Relaxed surfaces of B2SiCr2Be (Amm2)

Miller indices refer to the conventional cell with roughly a = 2.9 Å, b = 3.0 Å, c = 12.2 Å. A slab's termination, or an adsorbate's site, needn't be the most stable one. Unless it was free, the lattice is the bulk crystal's, which may come from another functional.

A (001) slab (6 B, 3 Be, 6 Cr and 3 Si atoms), relaxed in r2SCAN with the first 8 atoms held:
18
Lattice="2.9082 0 0 0 2.9243 0 0 0 31.6165" pbc="T T F"
Si 0 0 12.162
Be 1.454 1.462 13.297
Cr 0 0 14.595
B 1.454 1.462 15.237
B 0 1.462 16.184
Cr 1.454 0 16.907
Si 0 1.462 18.319
Be 1.454 0 19.455
Be 1.454 0 7.16
Cr 0 1.462 8.433
B 1.454 0 9.088
B 0 0 10.026
Cr 1.454 1.462 10.747
Cr 0 1.462 20.752
B 1.454 0 21.394
B 0 0 22.358
Cr 1.454 1.462 23.033
Si 0 0 24.511

A (111) slab (12 B, 6 Be, 12 Cr and 6 Si atoms), relaxed in r2SCAN with the first 12 atoms held:
36
Lattice="4.1242 0 0 -1.0367 6.2431 0 0 0 25.3094" pbc="T T F"
B 3.11 6.012 11.208
Cr 2.085 0.482 11.327
Si 0.023 1.875 11.56
Be 2.085 2.994 11.748
Cr 0.023 4.274 11.962
B 2.085 4.908 12.068
B 1.059 5.671 13.241
Cr 0.034 0.141 13.361
Si 2.096 1.534 13.594
Be 0.034 2.654 13.781
Cr 2.096 3.934 13.996
B 0.034 4.567 14.102
B 0.018 0.488 7.181
Cr 2.01 1.138 7.394
Si -0.052 2.534 7.445
Be 2.013 3.623 7.634
B 2.025 5.571 7.789
Cr -0.047 4.997 7.954
B 2.082 0.09 9.156
Cr -0.009 0.804 9.334
Si 2.057 2.215 9.521
Be -0.009 3.344 9.686
Cr 2.07 4.624 9.934
B 0.012 5.244 10.033
B 3.135 5.333 15.278
Cr 1.081 6.032 15.377
Si 0.074 1.189 15.661
Be 2.131 2.329 15.818
Cr 0.062 3.605 16.005
B 2.091 4.245 16.149
Cr -0.938 5.656 17.355
B 1.115 5.029 17.531
Si 2.157 0.878 17.651
Be 0.099 1.956 17.923
Cr 2.174 3.284 17.956
B 0.039 3.862 18.137

A (113) slab (12 B, 6 Be, 12 Cr and 6 Si atoms), relaxed in r2SCAN with the first 14 atoms held:
36
Lattice="4.1242 0 0 1.0141 6.8906 0 0 0 24.8739" pbc="T T F"
B 4.136 4.138 10.363
Si 4.147 0.464 10.825
Be 2.085 1.479 11.335
B 3.11 4.521 11.71
Cr 4.147 2.638 11.917
Cr 1.048 5.167 12.034
B 2.085 3.212 12.206
Si 3.11 6.429 12.668
Be 4.158 0.553 13.178
B 1.059 3.596 13.552
Cr 2.096 1.713 13.76
Cr 3.122 4.242 13.877
B 4.158 2.287 14.049
Si 1.059 5.503 14.511
Si 4.142 2.294 7.339
Be 2.056 3.421 7.632
B 3.148 6.374 8.041
Cr 4.089 4.491 8.309
Cr 4.104 0.12 8.437
B 2.036 5.155 8.378
Si 2.052 1.359 8.861
Be 4.106 2.382 9.557
B 1.054 5.443 9.859
Cr 2.074 3.58 10.086
Cr 3.091 6.074 10.223
Be 3.124 6.503 15.026
B 3.133 2.689 15.4
Cr 4.168 0.8 15.557
Cr 1.083 3.282 15.718
B 2.071 1.364 15.846
Si 3.163 4.58 16.423
Be 1.097 5.559 16.945
B 1.039 1.728 17.335
Cr 3.195 6.869 17.335
Cr 3.149 2.212 17.429
B 0.092 0.38 17.724

A (017) slab (14 B, 7 Be, 14 Cr and 7 Si atoms), relaxed in r2SCAN with the first 16 atoms held:
42
Lattice="2.9082 0 0 0 11.9443 0 0 0 24.613" pbc="T T F"
B 1.454 8.355 10.31
Cr 0 9.939 10.513
Cr 1.454 6.241 10.987
B 0 7.867 11.121
Si 0 4.26 11.443
Be 1.454 2.422 11.662
B 1.454 10.861 11.817
Cr 0 0.5 12.02
Cr 1.454 8.747 12.494
B 0 10.372 12.629
Si 0 6.766 12.951
Be 1.454 4.928 13.17
B 1.454 1.422 13.325
Cr 0 3.006 13.528
Cr 1.454 11.253 14.002
B 0 0.934 14.136
Be 1.454 6.899 7.246
B 1.454 3.428 7.337
Cr 0 4.922 7.575
B 0 2.772 7.736
Cr 1.454 1.297 8.038
Si 0 11.343 8.439
Be 1.454 9.265 8.574
B 1.454 5.827 8.837
Cr 0 7.401 9.031
Cr 1.454 3.761 9.502
B 0 5.344 9.651
Si 0 1.783 9.886
Be 1.454 11.889 10.174
Si 0 9.252 14.489
Be 1.454 7.399 14.726
B 1.454 3.945 14.814
Cr 0 5.494 15.013
Cr 1.454 1.831 15.481
B 0 3.44 15.637
Si 0 11.757 16.019
Be 1.454 9.918 16.24
Cr 0 7.945 16.485
B 1.454 6.499 16.639
Cr 1.454 4.347 16.917
B 0 5.891 17.126
Si 0 2.417 17.492
